Relaxed surfaces of Fe2As3Sb (P21)

Miller indices refer to the conventional cell with roughly a = 6.2 Å, b = 6.1 Å, c = 6.2 Å, beta = 123.0°. A slab's termination, or an adsorbate's site, needn't be the most stable one. Unless it was free, the lattice is the bulk crystal's, which may come from another functional.

A (100) slab (12 As, 8 Fe and 4 Sb atoms), relaxed in RPBE:
24
Lattice="6.1875 0 0 0 6.2388 0 0 0 23.0779" pbc="T T F"
Sb 5.257 2.805 6.985
As 3.962 5.961 7.36
Fe 6.076 0.573 7.827
Fe 3.063 3.779 7.799
As 0.866 4.703 7.927
As 2.199 1.57 7.979
As 5.305 1.424 9.793
As 4.039 4.43 9.765
Fe 6.161 5.267 10.148
Fe 3.077 2.333 10.242
Sb 2.223 0.013 10.666
As 0.847 3.157 10.686
As 3.941 3.082 12.392
Sb 5.317 6.226 12.412
Fe 6.171 3.906 12.836
Fe 3.067 0.972 12.93
As 0.946 1.809 13.313
As 2.212 4.815 13.285
As 5.293 4.669 15.099
As 3.96 1.536 15.151
Fe 6.157 2.46 15.279
Fe 2.982 5.665 15.251
As 0.868 0.278 15.718
Sb 2.163 3.433 16.093

A (100) slab with H added as an adsorbate (12 As, 8 Fe, 1 H and 4 Sb atoms), relaxed in RPBE with the first 14 atoms held:
25
Lattice="6.1875 0 0 0 6.2388 0 0 0 23.0779" pbc="T T F"
Sb 5.257 2.805 5.735
As 3.962 5.961 6.11
Fe 3.063 3.779 6.549
Fe 6.076 0.573 6.577
As 2.199 1.57 6.729
As 0.866 4.703 6.677
As 5.305 1.424 8.543
As 4.039 4.43 8.515
Fe 6.161 5.267 8.898
Fe 3.077 2.333 8.992
Sb 2.223 0.013 9.416
As 0.847 3.157 9.436
As 3.941 3.082 11.142
Sb 5.317 6.226 11.162
Fe 6.179 3.904 11.575
Fe 3.061 0.949 11.692
As 2.225 4.818 12.022
As 0.938 1.804 12.055
As 5.303 4.695 13.836
As 3.982 1.557 13.921
Fe 6.169 2.466 14.048
Fe 3.017 5.723 14.084
As 0.872 0.318 14.469
Sb 2.148 3.447 14.69
H 3.529 5.941 15.51

A (100) slab with H added as an adsorbate (12 As, 8 Fe, 1 H and 4 Sb atoms), relaxed in RPBE with the first 14 atoms held:
25
Lattice="6.1875 0 0 0 6.2388 0 0 0 23.0779" pbc="T T F"
Sb 5.257 2.805 5.735
As 3.962 5.961 6.11
Fe 3.063 3.779 6.549
Fe 6.076 0.573 6.577
As 2.199 1.57 6.729
As 0.866 4.703 6.677
As 5.305 1.424 8.543
As 4.039 4.43 8.515
Fe 6.161 5.267 8.898
Fe 3.077 2.333 8.992
Sb 2.223 0.013 9.416
As 0.847 3.157 9.436
As 3.941 3.082 11.142
Sb 5.317 6.226 11.162
Fe 6.174 3.918 11.584
Fe 3.061 0.965 11.686
As 0.94 1.824 12.046
As 2.219 4.818 12.044
As 5.271 4.655 13.804
As 3.906 1.514 13.909
Fe 6.128 2.448 13.982
Fe 3.014 5.595 14.009
As 0.796 0.205 14.618
Sb 2.141 3.393 14.89
H 0.467 0.093 16.125
